Relaxed crystal structures

Rh3PtP2 (P-4m2), relaxed in r2SCAN:
{"group": "P-4m2", "cell": {"a": 3.923, "c": 5.546}, "sites": [["Pt", "1a", 0, 0, 0], ["Rh", "1b", 0.5, 0.5, 0], ["Rh", "1c", 0.5, 0.5, 0.5], ["Rh", "1d", 0, 0, 0.5], ["P", "2g", 0, 0.5, 0.2605]]}

RuPtP (F-43m), relaxed in r2SCAN:
{"group": "F-43m", "cell": {"a": 5.571}, "sites": [["P", "4a", 0, 0, 0], ["Pt", "4c", 0.25, 0.25, 0.25], ["Ru", "4d", 0.75, 0.75, 0.75]]}

RhIrP (P42/mmc), relaxed in r2SCAN:
{"group": "P4_2/mmc", "cell": {"a": 3.906, "c": 5.532}, "sites": [["Ir", "2e", 0, 0, 0.25], ["Rh", "2f", 0.5, 0.5, 0.25], ["P", "2c", 0, 0.5, 0]]}

RhIrP (Pnma), relaxed in r2SCAN:
{"group": "Pnma", "cell": {"a": 5.978, "b": 3.924, "c": 6.944}, "sites": [["Ir", "4c", 0.8604, 0.25, 0.0761], ["Rh", "4c", 0.9595, 0.25, 0.6578], ["P", "4c", 0.2468, 0.25, 0.1128]]}
